Relaxed structures: P6/mmm YCu5(11-21) on Pnma BeAl2O4(010)

2 cells of YCu5(11-21) on 2 of BeAl2O4(010), with [1-100] along [001]; the film is strained by +2.1% and −0.8% in the plane and −0.4% along its normal. The learned potential PET-MAD placed the film on the substrate, for up to three pairs of terminations. DFT then relaxed up to 6 Å on each side of the interface, with the rest of the substrate held and the rest of the film rigid, and the same atoms of each slab alone.

The interface (48 Al, 24 Be, 60 Cu, 96 O and 12 Y atoms), relaxed in r2SCAN+rVV10:
240
Lattice="8.8292 0 0 0 9.3773 0 0 0 43.2" pbc="T T F"
O 3.257 8.018 6.949
O 7.672 8.018 6.949
O 0.931 1.437 7.135
O 5.346 1.437 7.135
Al 4.34 9.311 7.183
Al 8.755 9.311 7.183
Be 1.858 0.814 8.315
Be 6.273 0.814 8.315
O 3.102 5.615 8.301
O 7.517 5.615 8.301
O 3.402 0.886 8.441
O 7.817 0.886 8.441
O 0.894 4.022 8.359
O 5.309 4.022 8.359
Al 2.436 7.301 8.386
Al 6.85 7.301 8.386
O 1.136 8.678 8.403
O 5.55 8.678 8.403
Al 0.092 2.456 8.538
Al 4.506 2.456 8.538
Be 0.144 5.353 8.524
Be 4.559 5.353 8.524
O 1.042 6.223 9.534
O 5.456 6.223 9.534
Al 2.172 4.665 9.563
Al 6.587 4.665 9.563
O 1.134 1.477 9.701
O 5.549 1.477 9.701
O 3.304 3.137 9.802
O 7.719 3.137 9.802
Al 0.002 9.361 9.797
Al 4.416 9.361 9.797
O 3.301 7.865 9.879
O 7.716 7.865 9.879
O 3.275 0.636 11.13
O 7.689 0.636 11.13
Al 2.188 2.153 11.12
Al 6.603 2.153 11.12
O 1.258 3.849 11.073
Be 4.104 3.845 11.087
O 5.673 3.849 11.073
Be 8.518 3.845 11.087
O 3.343 5.314 11.064
O 7.758 5.314 11.064
Al 0.031 6.799 11.078
Al 4.445 6.799 11.078
O 0.952 8.513 11.122
Be 2.506 8.518 11.139
O 5.367 8.513 11.122
Be 6.921 8.518 11.139
O 3.34 3.157 12.379
O 7.755 3.157 12.379
O 3.282 7.845 12.379
O 7.697 7.845 12.379
Al 0 0 12.463
Al 4.415 0 12.463
O 1.133 1.532 12.546
O 5.547 1.532 12.546
Al 2.207 4.689 12.463
Al 6.622 4.689 12.463
O 1.075 6.221 12.546
O 5.489 6.221 12.546
O 3.474 0.847 13.828
O 7.889 0.847 13.828
Be 1.916 0.871 13.828
Be 6.331 0.871 13.828
Al 4.392 2.556 13.828
Al 8.807 2.556 13.828
O 1.067 4.059 13.828
O 5.481 4.059 13.828
O 3.148 5.536 13.828
O 7.562 5.536 13.828
Be 0.291 5.56 13.828
Be 4.706 5.56 13.828
Al 2.23 7.244 13.828
Al 6.644 7.244 13.828
O 1.141 8.748 13.828
O 5.555 8.748 13.828
O 1.133 1.532 15.109
O 5.547 1.532 15.109
O 1.075 6.221 15.109
O 5.489 6.221 15.109
Al 0 0 15.193
Al 4.415 0 15.193
Al 2.207 4.689 15.193
Al 6.622 4.689 15.193
O 3.34 3.157 15.276
O 7.755 3.157 15.276
O 3.282 7.845 15.276
O 7.697 7.845 15.276
O 3.274 0.629 16.558
O 7.688 0.629 16.558
Al 2.185 2.133 16.558
Al 6.6 2.133 16.558
O 1.267 3.841 16.558
Be 4.123 3.818 16.558
O 5.681 3.841 16.558
Be 8.538 3.818 16.558
O 3.348 5.318 16.558
O 7.763 5.318 16.558
Al 0.022 6.821 16.558
Al 4.437 6.821 16.558
O 0.941 8.53 16.558
Be 2.499 8.506 16.558
O 5.355 8.53 16.558
Be 6.913 8.506 16.558
O 3.34 3.157 17.84
O 7.755 3.157 17.84
O 3.282 7.845 17.84
O 7.697 7.845 17.84
Al 0 0 17.923
Al 4.415 0 17.923
Al 2.207 4.689 17.923
Al 6.622 4.689 17.923
O 1.133 1.532 18.006
O 5.547 1.532 18.006
O 1.075 6.221 18.006
O 5.489 6.221 18.006
Al 8.81 2.555 19.25
Be 0.297 5.532 19.243
Be 1.898 0.849 19.286
O 3.464 0.843 19.31
Be 6.308 0.843 19.293
O 7.877 0.835 19.3
Al 4.4 2.552 19.267
O 1.08 4.058 19.274
O 5.484 4.058 19.279
Be 4.712 5.536 19.259
O 7.567 5.55 19.277
O 3.16 5.555 19.288
Al 6.635 7.245 19.272
Al 2.234 7.26 19.298
O 5.545 8.75 19.326
O 1.141 8.76 19.314
O 1.096 6.214 20.489
O 5.497 6.2 20.519
O 1.085 1.583 20.555
O 5.503 1.559 20.573
O 7.757 3.211 20.646
O 3.367 3.234 20.698
Al 2.222 4.735 20.664
Al 6.617 4.714 20.668
Al 4.361 0.035 20.819
Al 8.804 0.047 20.787
O 7.647 7.817 20.811
O 3.254 7.822 20.871
Al 2.277 2.238 21.789
Al 6.729 2.21 21.814
Be 6.756 8.713 21.782
Al 0.105 6.803 21.861
Be 2.343 8.689 21.9
O 7.512 0.635 21.965
O 3.072 0.661 21.985
O 1.264 3.877 22.009
Be 8.543 3.871 22.007
O 7.756 5.33 22
Al 4.613 6.792 21.97
O 0.869 8.468 22.017
Be 4.096 3.829 22.121
O 5.655 3.797 22.057
O 3.382 5.368 22.095
O 5.313 8.473 22.081
O 7.723 3.064 23.123
O 3.17 3.048 23.223
O 0.935 6.228 23.331
O 5.649 6.198 23.401
Al 6.659 4.604 23.518
Al 2.164 4.958 23.474
Cu 8.311 2.641 24.985
Cu 0.978 7.408 25.006
Cu 0.251 0.299 25.149
Cu 5.393 2.715 25.131
Cu 4.543 5.016 25.102
Cu 8.748 5.091 25.119
Y 6.593 7.272 25.123
Cu 3.596 7.405 25.121
Cu 4.525 0.271 25.172
Y 2.507 2.463 25.23
Cu 2.331 5.513 25.999
Cu 6.778 0.97 26.116
Cu 0.126 1.674 27.128
Cu 0.865 3.982 27.147
Y 6.81 4.03 27.092
Cu 4.593 1.641 27.189
Cu 3.881 4 27.209
Cu 0.188 6.366 27.158
Cu 4.528 6.35 27.169
Y 2.308 8.608 27.225
Cu 5.292 8.682 27.216
Cu 8.211 8.663 27.153
Cu 2.361 2.308 28.23
Cu 6.754 6.975 28.213
Cu 0.858 0.617 29.239
Y 2.334 5.272 29.244
Cu 5.283 5.276 29.25
Cu 8.237 5.293 29.249
Cu 3.83 0.596 29.263
Y 6.777 0.565 29.279
Cu 0.123 2.949 29.254
Cu 4.589 2.927 29.27
Cu 0.129 7.641 29.271
Cu 4.542 7.623 29.279
Cu 6.763 3.598 30.332
Cu 2.348 8.287 30.332
Y 2.346 1.878 31.38
Cu 5.271 1.898 31.363
Cu 8.251 1.897 31.36
Cu 0.143 4.238 31.358
Cu 4.548 4.237 31.356
Cu 0.856 6.586 31.363
Cu 3.837 6.586 31.36
Y 6.761 6.567 31.38
Cu 0.134 8.926 31.356
Cu 4.558 8.927 31.358
Cu 6.762 0.224 32.417
Cu 2.347 4.912 32.417
Cu 0.156 0.837 33.45
Cu 0.892 3.198 33.434
Cu 3.802 3.198 33.434
Cu 4.571 5.525 33.45
Cu 5.306 7.887 33.434
Cu 8.216 7.886 33.434
Cu 4.537 0.836 33.451
Y 6.76 3.159 33.475
Cu 0.122 5.524 33.451
Y 2.346 7.848 33.475
Cu 2.345 1.527 34.511
Cu 6.76 6.216 34.511
Cu 0.102 2.149 35.495
Cu 4.584 2.149 35.499
Y 2.342 4.547 35.471
Cu 5.342 4.49 35.543
Cu 8.174 4.491 35.545
Cu 0.17 6.838 35.499
Cu 4.517 6.838 35.495
Cu 0.927 9.178 35.543
Cu 3.759 9.18 35.545
Y 6.756 9.236 35.471
Cu 6.759 2.69 36.305
Cu 2.344 7.379 36.305

The strained slab of P6/mmm YCu5(11-21) alone (60 Cu and 12 Y atoms), relaxed in r2SCAN+rVV10:
72
Lattice="8.8292 0 0 0 9.3773 0 0 0 25.6" pbc="T T F"
Cu 5.381 2.713 7.2
Cu 8.169 2.713 7.203
Cu 0.962 7.402 7.203
Cu 3.75 7.401 7.2
Cu 0.229 0.332 7.253
Cu 4.49 0.331 7.253
Y 2.359 2.589 7.318
Cu 0.072 5.02 7.253
Cu 4.641 5.02 7.253
Y 6.771 7.277 7.318
Cu 6.774 0.98 8.212
Cu 2.357 5.668 8.212
Cu 0.156 1.661 9.263
Cu 4.562 1.663 9.261
Cu 0.902 4.001 9.288
Cu 3.814 4.004 9.291
Y 6.772 3.993 9.283
Cu 0.147 6.35 9.263
Cu 4.569 6.352 9.261
Y 2.359 8.682 9.283
Cu 5.317 8.693 9.29
Cu 8.229 8.69 9.288
Cu 2.36 2.289 10.321
Cu 6.773 6.977 10.321
Cu 0.871 0.604 11.358
Cu 3.849 0.604 11.357
Y 6.774 0.592 11.378
Cu 0.146 2.948 11.364
Cu 4.574 2.947 11.364
Y 2.358 5.281 11.378
Cu 5.284 5.292 11.358
Cu 8.262 5.293 11.358
Cu 0.159 7.636 11.364
Cu 4.56 7.636 11.364
Cu 6.776 3.606 12.432
Cu 2.361 8.294 12.432
Y 2.359 1.886 13.48
Cu 5.284 1.905 13.463
Cu 8.264 1.905 13.46
Cu 0.156 4.246 13.459
Cu 4.561 4.245 13.457
Cu 0.869 6.594 13.463
Cu 3.85 6.593 13.46
Y 6.774 6.574 13.48
Cu 0.147 8.933 13.457
Cu 4.571 8.934 13.459
Cu 6.775 0.231 14.517
Cu 2.36 4.92 14.517
Cu 0.905 3.205 15.534
Cu 3.815 3.205 15.534
Cu 5.319 7.894 15.534
Cu 8.229 7.894 15.534
Cu 0.169 0.844 15.55
Cu 4.55 0.843 15.551
Y 6.773 3.167 15.575
Cu 0.135 5.532 15.551
Cu 4.584 5.533 15.55
Y 2.359 7.855 15.575
Cu 2.358 1.534 16.611
Cu 6.773 6.223 16.611
Cu 0.115 2.156 17.595
Cu 4.597 2.157 17.599
Cu 5.355 4.497 17.643
Cu 8.187 4.499 17.645
Y 2.355 4.555 17.572
Cu 0.183 6.846 17.599
Cu 4.53 6.845 17.595
Cu 0.94 9.186 17.643
Cu 3.772 9.187 17.645
Y 6.769 9.244 17.572
Cu 6.772 2.697 18.405
Cu 2.357 7.386 18.405

The interface (48 Al, 24 Be, 60 Cu, 96 O and 12 Y atoms), relaxed in r2SCAN+rVV10:
240
Lattice="8.8292 0 0 0 9.3773 0 0 0 43.2" pbc="T T F"
O 3.257 8.018 7.136
O 7.672 8.018 7.136
O 0.931 1.437 7.322
O 5.346 1.437 7.322
Al 4.34 9.311 7.37
Al 8.755 9.311 7.37
Be 1.858 0.814 8.502
Be 6.273 0.814 8.502
O 0.894 4.022 8.546
O 5.309 4.022 8.546
O 3.102 5.615 8.488
O 7.517 5.615 8.488
O 3.402 0.886 8.627
O 7.817 0.886 8.627
Al 2.436 7.301 8.572
Al 6.85 7.301 8.572
O 1.136 8.678 8.589
O 5.55 8.678 8.589
Al 0.092 2.456 8.724
Al 4.506 2.456 8.724
Be 0.144 5.353 8.71
Be 4.559 5.353 8.71
Al 2.172 4.665 9.749
Al 6.587 4.665 9.749
O 1.042 6.223 9.72
O 5.456 6.223 9.72
O 1.134 1.477 9.888
O 5.549 1.477 9.888
O 3.304 3.137 9.988
O 7.719 3.137 9.988
Al 0.002 9.361 9.984
Al 4.416 9.361 9.984
O 3.301 7.865 10.065
O 7.716 7.865 10.065
O 3.275 0.636 11.316
O 7.689 0.636 11.316
Al 2.188 2.153 11.307
Al 6.603 2.153 11.307
O 1.258 3.849 11.26
Be 4.104 3.845 11.273
O 5.673 3.849 11.26
Be 8.518 3.845 11.273
O 3.343 5.314 11.25
O 7.758 5.314 11.25
Al 0.031 6.799 11.264
Al 4.445 6.799 11.264
O 0.952 8.513 11.309
Be 2.506 8.518 11.326
O 5.367 8.513 11.309
Be 6.921 8.518 11.326
Al 0 0 12.649
Al 4.415 0 12.649
O 3.34 3.157 12.566
O 7.755 3.157 12.566
Al 2.207 4.689 12.649
Al 6.622 4.689 12.649
O 3.282 7.845 12.566
O 7.697 7.845 12.566
O 1.133 1.532 12.732
O 5.547 1.532 12.732
O 1.075 6.221 12.732
O 5.489 6.221 12.732
O 3.474 0.847 14.014
O 7.889 0.847 14.014
Be 1.916 0.871 14.014
Be 6.331 0.871 14.014
Al 4.392 2.556 14.014
Al 8.807 2.556 14.014
O 1.067 4.059 14.014
O 5.481 4.059 14.014
O 3.148 5.536 14.014
O 7.562 5.536 14.014
Be 0.291 5.56 14.014
Be 4.706 5.56 14.014
Al 2.23 7.244 14.014
Al 6.644 7.244 14.014
O 1.141 8.748 14.014
O 5.555 8.748 14.014
O 1.133 1.532 15.296
O 5.547 1.532 15.296
O 1.075 6.221 15.296
O 5.489 6.221 15.296
Al 0 0 15.379
Al 4.415 0 15.379
Al 2.207 4.689 15.379
Al 6.622 4.689 15.379
O 3.34 3.157 15.463
O 7.755 3.157 15.463
O 3.282 7.845 15.463
O 7.697 7.845 15.463
O 3.274 0.629 16.744
O 7.688 0.629 16.744
Al 2.185 2.133 16.744
Al 6.6 2.133 16.744
O 1.267 3.841 16.744
Be 4.123 3.818 16.744
O 5.681 3.841 16.744
Be 8.538 3.818 16.744
O 3.348 5.318 16.744
O 7.763 5.318 16.744
Al 0.022 6.821 16.744
Al 4.437 6.821 16.744
O 0.941 8.53 16.744
Be 2.499 8.506 16.744
O 5.355 8.53 16.744
Be 6.913 8.506 16.744
O 3.34 3.157 18.026
O 7.755 3.157 18.026
O 3.282 7.845 18.026
O 7.697 7.845 18.026
Al 0 0 18.109
Al 4.415 0 18.109
Al 2.207 4.689 18.109
Al 6.622 4.689 18.109
O 1.133 1.532 18.193
O 5.547 1.532 18.193
O 1.075 6.221 18.193
O 5.489 6.221 18.193
O 1.073 4.054 19.449
Be 0.292 5.532 19.431
Be 4.711 5.53 19.434
Be 1.895 0.848 19.482
O 3.465 0.838 19.494
O 7.879 0.839 19.492
Be 6.312 0.852 19.492
Al 4.402 2.549 19.451
Al 8.81 2.551 19.451
O 5.489 4.055 19.467
O 7.565 5.545 19.472
O 3.157 5.555 19.458
Al 6.642 7.249 19.476
Al 2.215 7.256 19.472
O 1.131 8.756 19.499
O 5.55 8.755 19.509
O 1.079 6.207 20.671
O 5.495 6.194 20.696
O 1.093 1.569 20.756
O 5.515 1.576 20.768
Al 2.216 4.718 20.823
O 3.373 3.216 20.859
O 7.751 3.217 20.862
Al 6.62 4.703 20.853
Al 8.787 0.038 20.988
Al 4.378 0.054 20.989
O 3.224 7.831 21.03
O 7.65 7.799 21.027
Al 2.31 2.237 22.003
Be 6.747 8.67 22.043
Al 6.747 2.199 22.062
O 1.242 3.84 22.147
Al 0.148 6.813 22.088
Al 4.503 6.809 22.058
Be 2.339 8.711 22.074
O 7.493 0.607 22.16
O 3.104 0.661 22.182
Be 8.528 3.83 22.239
O 3.343 5.341 22.191
O 0.875 8.485 22.226
O 5.278 8.462 22.229
Be 4.117 3.837 22.285
O 5.696 3.814 22.303
O 7.718 5.351 22.251
O 7.88 2.914 23.351
O 3.194 3.12 23.376
O 1.074 6.185 23.473
Al 2.16 4.74 23.563
Al 6.51 4.913 23.646
O 5.268 6.23 23.597
Cu 4.423 0.491 24.751
Cu 0.018 5.279 24.997
Y 8.633 2.431 25.378
Cu 3.038 2.423 25.46
Y 4.561 6.967 25.548
Cu 1.554 7.084 25.541
Cu 5.775 2.362 25.638
Cu 2.277 0.041 25.664
Cu 6.561 0.003 25.715
Cu 7.418 7.033 25.759
Cu 2.184 4.686 25.924
Cu 6.737 4.655 25.937
Cu 0.022 8.755 26.64
Cu 4.456 4.062 26.76
Y 4.384 0.991 27.634
Cu 1.4 1.094 27.677
Cu 7.426 1.078 27.73
Cu 2.183 8.067 27.709
Cu 2.314 3.314 27.805
Y 0.064 5.771 27.82
Cu 3.043 5.773 27.829
Cu 6.663 8.099 27.783
Cu 6.598 3.333 27.852
Cu 5.894 5.771 27.859
Cu 0.029 2.786 28.801
Cu 4.439 7.474 28.842
Y 4.44 4.395 29.842
Y 0.024 9.132 29.826
Cu 2.945 9.144 29.821
Cu 5.909 9.164 29.845
Cu 2.207 2.065 29.868
Cu 6.671 2.078 29.884
Cu 1.537 4.436 29.863
Cu 7.36 4.454 29.877
Cu 2.225 6.808 29.869
Cu 6.65 6.822 29.892
Cu 4.439 1.44 30.931
Cu 0.024 6.128 30.931
Cu 2.233 0.798 31.962
Cu 6.641 0.797 31.963
Cu 2.944 3.143 31.959
Cu 5.929 3.143 31.957
Y 0.024 3.164 31.977
Cu 2.227 5.486 31.963
Cu 6.647 5.487 31.962
Cu 1.514 7.832 31.957
Cu 7.359 7.832 31.959
Y 4.438 7.853 31.977
Cu 0.023 0.129 33.014
Cu 4.438 4.818 33.014
Cu 1.474 1.846 34.032
Cu 7.399 1.846 34.033
Cu 2.985 6.534 34.033
Cu 5.888 6.534 34.032
Y 4.436 1.878 34.059
Cu 2.225 4.199 34.063
Cu 6.65 4.199 34.063
Y 0.022 6.567 34.059
Cu 2.235 8.887 34.063
Cu 6.64 8.888 34.063
Cu 0.023 3.515 35.12
Cu 4.437 8.203 35.12
Y 0.02 0.458 36.027
Y 4.434 5.147 36.027
Cu 3.041 0.557 36.138
Cu 5.828 0.558 36.138
Cu 2.299 2.865 36.072
Cu 6.573 2.867 36.071
Cu 1.414 5.246 36.138
Cu 7.455 5.245 36.138
Cu 2.159 7.556 36.071
Cu 6.714 7.554 36.072

The strained slab of P6/mmm YCu5(11-21) alone (60 Cu and 12 Y atoms), relaxed in r2SCAN+rVV10:
72
Lattice="8.8292 0 0 0 9.3773 0 0 0 25.6" pbc="T T F"
Cu 4.427 0.508 7.175
Cu 0.013 5.196 7.175
Cu 3.001 2.307 7.954
Cu 5.855 2.306 7.955
Y 0.014 2.384 8.02
Cu 2.181 4.646 7.995
Cu 6.675 4.645 7.994
Cu 1.439 6.995 7.953
Cu 7.415 6.994 7.954
Y 4.427 7.073 8.019
Cu 2.26 9.335 7.994
Cu 6.595 9.334 7.995
Cu 4.428 4.027 8.976
Cu 0.013 8.715 8.975
Cu 1.466 1.019 10.048
Y 4.428 0.972 9.988
Cu 7.39 1.02 10.047
Cu 2.235 3.344 10.039
Cu 6.622 3.345 10.04
Y 0.014 5.661 9.988
Cu 2.976 5.708 10.048
Cu 5.881 5.709 10.047
Cu 2.207 8.033 10.039
Cu 6.649 8.033 10.039
Cu 0.014 2.736 11.083
Cu 4.428 7.425 11.083
Cu 2.214 2.065 12.134
Cu 6.644 2.064 12.135
Cu 1.51 4.418 12.125
Y 4.429 4.385 12.115
Cu 7.348 4.418 12.125
Cu 2.229 6.753 12.135
Cu 6.629 6.753 12.134
Y 0.013 9.073 12.115
Cu 2.933 9.107 12.124
Cu 5.925 9.107 12.125
Cu 4.43 1.405 13.194
Cu 0.016 6.094 13.194
Cu 2.224 0.764 14.224
Cu 6.633 0.763 14.226
Y 0.015 3.13 14.24
Cu 2.936 3.109 14.222
Cu 5.92 3.109 14.22
Cu 2.218 5.452 14.226
Cu 6.639 5.453 14.224
Cu 1.505 7.798 14.22
Y 4.429 7.819 14.24
Cu 7.35 7.798 14.222
Cu 0.014 0.095 15.276
Cu 4.429 4.784 15.276
Cu 1.465 1.812 16.294
Y 4.428 1.844 16.322
Cu 7.391 1.812 16.295
Cu 2.217 4.165 16.326
Cu 6.641 4.165 16.325
Y 0.013 6.533 16.322
Cu 2.976 6.5 16.295
Cu 5.88 6.5 16.294
Cu 2.227 8.853 16.325
Cu 6.631 8.854 16.326
Cu 0.014 3.481 17.383
Cu 4.429 8.169 17.383
Y 0.011 0.424 18.29
Cu 2.291 2.831 18.334
Cu 6.565 2.833 18.334
Y 4.426 5.113 18.29
Cu 2.15 7.522 18.334
Cu 6.705 7.52 18.334
Cu 3.032 0.523 18.401
Cu 5.82 0.523 18.4
Cu 1.405 5.212 18.4
Cu 7.447 5.211 18.401
